Relaxed structures from a DFT study of one H2O molecule in amorphous SiOCN with 11% H (modelled as Si40O40N18C10H14)

They can include metastable forms, forms that only their symmetry keeps from distorting, and reference structures, such as a clean host or a free molecule. Many lattices were held, and may come from another functional. Learned potentials proposed many of the starting structures, and made any amorphous part.

A cell of the film with one added H2O (10 C, 16 H, 18 N, 41 O and 40 Si atoms), relaxed in r2SCAN+rVV10:
125
Lattice="11.5815 -0.0167 -0.0418 -0.0167 11.3919 0.1708 -0.0417 0.1703 11.4235" pbc="T T T"
Si 0.791 3.09 0.236
Si 3.898 7.577 0.215
Si 6.067 5.605 0.377
O 5.451 7.093 0.399
Si 3.998 10.446 0.598
N 6.753 2.421 0.68
O 5.371 11.362 0.703
Si 5.262 1.574 0.895
Si 11.043 5.586 0.938
N 1.974 2.104 0.993
O 0.922 6.273 0.958
N 11.361 3.896 1.287
N 2.988 4.663 1.645
N 3.075 7.477 1.722
O 8.827 3.62 1.899
Si 7.223 3.53 1.974
N 6.412 5.066 1.953
Si 2.086 6.101 2.122
Si 2.853 2.975 2.242
N 10.292 6.415 2.226
H 9.274 6.466 2.237
N 3.685 10.139 2.248
H 6.176 8.211 2.357
Si 10.295 3.277 2.51
H 11.203 1.138 2.551
C 4.391 1.792 2.672
Si 3.791 8.498 2.858
N 10.55 1.688 3.113
C 5.508 7.839 3.148
Si 3.631 0.089 3.193
O 6.91 2.966 3.45
Si 5.989 6.003 3.359
O 1.942 3.175 3.581
Si 10.935 5.846 3.72
O 2.139 0.38 3.84
O 10.446 4.284 3.77
C 1.287 5.968 3.859
O 4.882 5.008 4.08
H 5.915 8.295 4.061
Si 5.717 2.174 4.201
H 7.898 7.181 4.28
N 2.844 8.471 4.254
O 6.412 0.741 4.533
H 8.102 5.435 4.527
C 7.378 6.254 4.539
Si 10.232 0.933 4.631
Si 1.708 4.312 4.74
O 4.305 10.753 4.693
O 8.933 11.328 4.821
O 10.193 6.501 4.991
Si 1.785 7.378 5.006
O -0.02 0.17 5.217
Si 1.583 0.142 5.36
Si 3.488 9.548 5.398
H 11.044 3.594 5.512
Si 4.623 4.546 5.632
O 0.46 8.146 5.572
Si 7.49 11.369 5.621
O 3.043 4.306 5.669
O 9.799 1.962 5.805
N 5.447 2.968 5.792
H 6.198 9.458 5.941
N 7.185 9.713 5.851
C 0.434 3.839 5.96
O 2.158 10.122 6.12
Si 10.726 7.453 6.201
Si 6.794 6.247 6.294
O 4.563 8.733 6.282
H 0.853 2.898 6.353
O 2.591 6.989 6.391
O 2.213 1.111 6.512
O 9.63 8.602 6.529
N 5.088 5.987 6.552
O 7.378 4.818 6.763
Si 4.073 7.314 7.01
Si 8.104 8.867 7.016
C 7.475 0.861 7.15
O 7.309 7.465 7.238
Si 9.201 1.722 7.3
Si 5.94 2.089 7.33
Si 0.283 4.772 7.526
C 11.045 6.398 7.659
O 4.559 1.328 7.759
O 8.962 3.196 7.832
H 1.035 9.73 7.848
Si 2.997 0.845 7.953
O 1.825 4.928 8.027
H 11.119 10.04 8
H 10.056 6.227 8.099
Si 7.765 4.191 8.175
O 10.455 1.189 8.286
O 8.224 9.747 8.394
H 0.046 6.966 8.454
O 0.39 10.041 8.5
O 11.362 3.634 8.595
N 4.088 7.966 8.587
O 3.222 10.679 8.612
O 3.888 3.855 8.75
Si 7.236 11.015 8.79
C 6.501 3.099 8.983
Si 2.289 3.75 9.021
O 8.492 5.407 8.96
O 5.759 10.304 8.998
C 1.94 1.881 9.129
Si 0.024 2.099 9.121
Si 4.294 9.578 9.219
H 3.678 7.327 9.273
Si 4.977 3.513 9.902
H 8.979 0.429 10.113
C 7.884 0.531 10.172
Si 7.508 2.358 10.496
Si 8.78 5.087 10.509
O 8.746 3.451 10.642
N 1.872 4.215 10.634
O 11.391 2.234 10.702
O 3.037 6.624 10.796
Si 2.681 1.648 10.912
N 4.293 2.261 10.924
N 4.034 9.293 10.944
N 4.879 4.834 10.965
O 10.147 5.793 10.985
O 7.511 5.785 11.188
H 7.564 11.366 11.238
Si 3.176 5.076 11.36
O 2.742 11.464 11.385

A cell of the film with one added H2O (10 C, 16 H, 18 N, 41 O and 40 Si atoms), relaxed in r2SCAN+rVV10:
125
Lattice="11.5815 -0.0167 -0.0418 -0.0167 11.3919 0.1708 -0.0417 0.1703 11.4235" pbc="T T T"
Si 3.214 4.883 0.09
Si 0.793 3.061 0.396
Si 3.889 7.557 0.364
Si 6.059 5.588 0.521
O 5.445 7.078 0.536
Si 3.994 10.427 0.746
N 6.759 2.402 0.829
O 5.367 11.34 0.848
Si 5.271 1.554 1.044
N 1.991 2.085 1.144
Si 11.036 5.556 1.098
O 0.917 6.244 1.11
H 0.475 10.785 1.303
N 11.355 3.866 1.433
N 2.987 4.642 1.799
N 3.067 7.458 1.871
O 8.823 3.663 2.024
Si 7.224 3.527 2.118
N 6.397 5.054 2.099
O 0.128 10.834 2.204
Si 2.08 6.078 2.275
Si 2.859 2.955 2.398
H 9.276 6.44 2.405
N 10.293 6.378 2.393
N 3.684 10.121 2.397
H 10.775 0.94 2.55
H 6.168 8.189 2.504
Si 10.273 3.244 2.651
H 0.899 11.079 2.745
C 4.406 1.773 2.824
Si 3.785 8.476 3.009
N 10.433 1.65 3.227
Si 3.663 0.068 3.348
C 5.502 7.821 3.297
Si 5.981 5.985 3.511
O 6.924 2.956 3.594
O 1.949 3.145 3.739
O 10.466 4.232 3.921
Si 10.937 5.8 3.881
O 2.15 0.344 3.971
C 1.289 5.936 4.011
O 4.877 4.986 4.232
H 5.91 8.28 4.209
Si 5.737 2.158 4.35
H 7.893 7.161 4.438
N 2.836 8.452 4.402
O 6.428 0.724 4.679
H 8.094 5.414 4.679
C 7.37 6.234 4.692
Si 10.211 0.911 4.76
Si 1.71 4.285 4.896
O 4.313 10.728 4.851
O 8.939 11.273 4.996
O 10.197 6.437 5.163
Si 1.776 7.357 5.151
O -0.014 0.183 5.335
Si 1.579 0.122 5.501
Si 3.474 9.529 5.552
H 11.044 3.573 5.682
O 0.445 8.12 5.7
O 3.045 4.271 5.827
Si 4.623 4.521 5.784
Si 7.491 11.334 5.774
O 9.795 1.936 5.947
N 5.458 2.948 5.94
N 7.164 9.685 6.009
C 0.436 3.822 6.124
H 6.177 9.439 6.111
Si 10.72 7.432 6.346
O 2.147 10.11 6.263
Si 6.788 6.221 6.45
O 4.548 8.71 6.434
H 0.854 2.883 6.521
O 2.584 6.96 6.533
O 2.217 1.097 6.648
N 5.082 5.961 6.707
O 9.602 8.555 6.662
O 7.384 4.795 6.915
Si 4.061 7.289 7.159
Si 8.091 8.836 7.169
C 7.479 0.831 7.302
Si 9.213 1.687 7.444
O 7.289 7.438 7.399
Si 5.952 2.066 7.477
Si 0.289 4.768 7.684
C 11.069 6.403 7.82
O 4.567 1.302 7.898
O 8.969 3.157 7.985
Si 3.004 0.833 8.088
O 1.832 4.914 8.184
Si 7.78 4.164 8.323
H 10.096 6.25 8.299
O 10.488 1.165 8.426
H 0.111 6.967 8.583
O 8.202 9.709 8.553
N 4.075 7.945 8.736
O 11.358 3.636 8.761
O 3.194 10.668 8.772
O 3.895 3.827 8.895
Si 7.226 10.985 8.94
C 6.509 3.078 9.132
O 8.515 5.376 9.108
O 5.738 10.292 9.146
Si 2.297 3.731 9.17
C 1.943 1.862 9.27
Si 0.028 2.102 9.27
H 3.678 7.303 9.426
Si 4.276 9.559 9.363
Si 4.984 3.494 10.048
H 8.978 0.409 10.241
C 7.883 0.505 10.319
Si 7.512 2.335 10.643
Si 8.781 5.059 10.662
O 8.755 3.421 10.788
N 1.877 4.184 10.786
O 11.404 2.198 10.854
O 3.028 6.601 10.948
Si 2.691 1.638 11.058
N 4.306 2.232 11.065
N 4.872 4.811 11.114
O 10.137 5.779 11.147
N 4.013 9.275 11.091
O 7.497 5.749 11.322
H 7.584 11.339 11.391
O 2.723 11.447 11.542
